Relaxed structures: I4122 CdAs2(110) on Fm-3m SnTe(100)

4 cells of CdAs2(110) on 5 of SnTe(100), with [001] along [011]; the film is strained by −0.9% and −4.7% in the plane and +2.6% along its normal. The learned potential PET-MAD placed the film on the substrate, for up to three pairs of terminations. DFT then relaxed up to 6 Å on each side of the interface, with the rest of the substrate held and the rest of the film rigid, and the same atoms of each slab alone.

The interface (64 As, 32 Cd, 35 Sn and 35 Te atoms), relaxed in r2SCAN+rVV10:
166
Lattice="4.4811 0 0 0 22.4054 0 0 0 57.6" pbc="T T F"
Te 2.231 2.232 6.938
Te 2.231 6.713 6.938
Te 2.231 11.195 6.938
Te 2.231 15.676 6.938
Te 2.231 20.157 6.938
Sn 0 0.02 7.042
Sn 0 4.501 7.042
Sn 0 8.982 7.042
Sn 0 13.463 7.042
Sn 0 17.944 7.042
Sn 2.232 2.244 9.96
Te 4.465 4.472 10.026
Sn 2.232 6.725 9.96
Te 4.465 8.954 10.026
Sn 2.232 11.206 9.96
Te 4.465 13.434 10.026
Sn 2.232 15.687 9.96
Te 4.465 17.916 10.026
Sn 2.232 20.168 9.96
Te 4.465 22.397 10.026
Sn 0 0 13.259
Te 2.24 2.24 13.259
Sn 0 4.481 13.259
Te 2.24 6.722 13.259
Sn 0 8.962 13.259
Te 2.24 11.203 13.259
Sn 0 13.443 13.259
Te 2.24 15.684 13.259
Sn 0 17.924 13.259
Te 2.24 20.165 13.259
Te 0 0 16.428
Sn 2.24 2.24 16.428
Te 0 4.481 16.428
Sn 2.24 6.722 16.428
Te 0 8.962 16.428
Sn 2.24 11.203 16.428
Te 0 13.443 16.428
Sn 2.24 15.684 16.428
Te 0 17.924 16.428
Sn 2.24 20.165 16.428
Sn 0 0 19.597
Te 2.24 2.24 19.597
Sn 0 4.481 19.597
Te 2.24 6.722 19.597
Sn 0 8.962 19.597
Te 2.24 11.203 19.597
Sn 0 13.443 19.597
Te 2.24 15.684 19.597
Sn 0 17.924 19.597
Te 2.24 20.165 19.597
Sn 2.175 6.671 22.724
Sn 2.214 20.299 22.743
Te 0.006 22.39 22.714
Sn 2.245 2.149 22.81
Te 0.013 4.407 22.844
Te 0.009 8.935 22.838
Sn 2.198 11.285 22.842
Te 0.004 13.444 22.815
Sn 2.198 15.653 22.829
Te 4.47 17.936 22.81
Te 2.412 6.563 25.682
Sn 4.219 18.41 25.69
Sn 4.277 9.092 25.803
Te 2.228 11.152 25.85
Te 2.098 20.37 25.77
Te 2.268 2.162 25.877
Sn 4.412 4.285 25.931
Te 2.323 15.519 26.002
Sn 0.007 13.454 26.479
Sn 3.838 0.263 27.437
Cd 0.991 7.42 27.944
Cd 1.398 17.393 27.893
As 0.65 2.143 29.305
As 1.871 0.04 29.447
As 3.991 5.711 29.4
As 1.941 11.264 29.372
As 0.65 13.314 29.362
As 2.947 18.949 29.45
As 2.918 7.88 29.634
As 4.03 16.791 29.629
Cd 2.331 3.893 30.453
Cd 0.2 9.69 30.544
Cd 2.281 14.998 30.517
Cd 0.155 20.7 30.598
As 4.097 2.191 31.527
As 2.942 0.064 31.635
As 0.648 5.638 31.572
As 2.854 11.261 31.642
As 4.045 13.372 31.583
As 1.845 18.97 31.636
As 0.723 16.817 31.75
As 1.745 7.799 31.757
Cd 1.241 1.172 33.433
Cd 3.496 6.713 33.444
Cd 1.229 12.378 33.435
Cd 3.501 17.925 33.47
As 4.059 0.086 35.239
As 2.914 2.211 35.237
As 1.818 5.688 35.239
As 0.673 7.812 35.237
As 4.059 11.289 35.239
As 2.914 13.414 35.237
As 1.818 16.89 35.239
As 0.673 19.015 35.237
Cd 0.128 3.946 36.34
Cd 2.369 9.547 36.34
Cd 0.128 15.149 36.34
Cd 2.369 20.75 36.34
As 0.676 0.093 37.416
As 1.827 2.207 37.421
As 2.916 5.694 37.416
As 4.068 7.809 37.421
As 0.676 11.296 37.416
As 1.827 13.41 37.421
As 2.916 16.897 37.416
As 4.068 19.011 37.421
Cd 3.488 1.139 39.233
Cd 1.247 6.741 39.233
Cd 3.488 12.342 39.233
Cd 1.247 17.944 39.233
As 1.818 0.086 41.042
As 0.673 2.211 41.04
As 4.059 5.688 41.042
As 2.914 7.812 41.04
As 1.818 11.289 41.042
As 0.673 13.414 41.04
As 4.059 16.89 41.042
As 2.914 19.015 41.04
Cd 2.369 3.946 42.143
Cd 0.128 9.547 42.143
Cd 2.369 15.149 42.143
Cd 0.128 20.75 42.143
As 2.916 0.093 43.219
As 4.068 2.207 43.224
As 0.676 5.694 43.219
As 1.827 7.809 43.224
As 2.916 11.296 43.219
As 4.068 13.41 43.224
As 0.676 16.897 43.219
As 1.827 19.011 43.224
Cd 1.247 1.139 45.036
Cd 3.488 6.741 45.036
Cd 1.247 12.342 45.036
Cd 3.488 17.944 45.036
As 4.035 0.063 46.8
As 2.937 2.222 46.801
As 1.842 5.68 46.842
As 0.661 7.797 46.834
As 4.035 11.266 46.8
As 2.937 13.425 46.801
As 1.842 16.883 46.842
As 0.661 19 46.834
Cd 2.456 9.397 47.947
Cd 2.456 20.6 47.947
Cd 0.046 4.076 47.957
Cd 0.046 15.278 47.957
As 0.749 0.042 48.917
As 1.764 2.241 48.931
As 0.749 11.244 48.917
As 1.764 13.444 48.931
As 2.842 5.743 49.057
As 4.146 7.743 49.055
As 2.842 16.946 49.057
As 4.146 18.946 49.055
Cd 3.446 1.025 50.635
Cd 3.446 12.228 50.635

The strained slab of I4122 CdAs2(110) alone (64 As and 32 Cd atoms), relaxed in r2SCAN+rVV10:
96
Lattice="4.4811 0 0 0 22.4054 0 0 0 35.84" pbc="T T F"
Cd 1.24 6.694 6.96
Cd 1.248 17.878 6.959
As 1.965 0.118 8.056
As 0.521 2.07 8.055
As 1.964 11.319 8.059
As 0.518 13.271 8.055
As 3.872 5.516 8.25
As 3.096 7.865 8.246
As 3.869 16.718 8.25
As 3.095 19.068 8.242
Cd 2.193 3.615 9.32
Cd 0.287 9.775 9.319
Cd 2.189 14.816 9.322
Cd 0.287 20.979 9.314
As 2.859 0.042 10.331
As 4.106 2.145 10.329
As 0.702 5.603 10.333
As 1.787 7.796 10.331
As 2.858 11.243 10.333
As 4.104 13.348 10.328
As 0.703 16.812 10.33
As 1.789 19.005 10.33
Cd 1.245 1.1 12.149
Cd 3.485 6.706 12.128
Cd 1.244 12.304 12.149
Cd 3.485 17.912 12.128
As 4.055 0.049 13.935
As 2.91 2.174 13.933
As 1.815 5.651 13.935
As 0.67 7.775 13.933
As 4.055 11.252 13.935
As 2.91 13.377 13.933
As 1.815 16.853 13.935
As 0.67 18.978 13.933
Cd 0.125 3.909 15.036
Cd 2.365 9.51 15.036
Cd 0.125 15.112 15.036
Cd 2.365 20.713 15.036
As 0.672 0.056 16.112
As 1.824 2.17 16.116
As 2.913 5.658 16.112
As 4.064 7.772 16.116
As 0.672 11.259 16.112
As 1.824 13.373 16.116
As 2.913 16.86 16.112
As 4.064 18.974 16.116
Cd 3.484 1.103 17.929
Cd 1.244 6.704 17.929
Cd 3.484 12.305 17.929
Cd 1.244 17.907 17.929
As 1.815 0.049 19.738
As 0.67 2.174 19.736
As 4.055 5.651 19.738
As 2.91 7.775 19.736
As 1.815 11.252 19.738
As 0.67 13.377 19.736
As 4.055 16.853 19.738
As 2.91 18.978 19.736
Cd 2.365 3.909 20.839
Cd 0.125 9.51 20.839
Cd 2.365 15.112 20.839
Cd 0.125 20.713 20.839
As 2.913 0.056 21.915
As 4.064 2.17 21.919
As 0.672 5.658 21.915
As 1.824 7.772 21.919
As 2.913 11.259 21.915
As 4.064 13.373 21.919
As 0.672 16.86 21.915
As 1.824 18.974 21.919
Cd 1.244 1.103 23.732
Cd 3.484 6.704 23.732
Cd 1.244 12.305 23.732
Cd 3.484 17.907 23.732
As 4.032 0.026 25.495
As 2.933 2.185 25.497
As 1.838 5.643 25.537
As 0.657 7.76 25.53
As 4.032 11.229 25.495
As 2.933 13.388 25.497
As 1.838 16.846 25.537
As 0.657 18.963 25.53
Cd 2.452 9.36 26.642
Cd 2.452 20.563 26.642
Cd 0.042 4.039 26.652
Cd 0.042 15.242 26.652
As 0.746 0.005 27.613
As 1.76 2.204 27.626
As 0.746 11.207 27.613
As 1.76 13.407 27.626
As 2.838 5.706 27.753
As 4.143 7.706 27.75
As 2.838 16.909 27.753
As 4.143 18.909 27.75
Cd 3.442 0.988 29.331
Cd 3.442 12.191 29.331
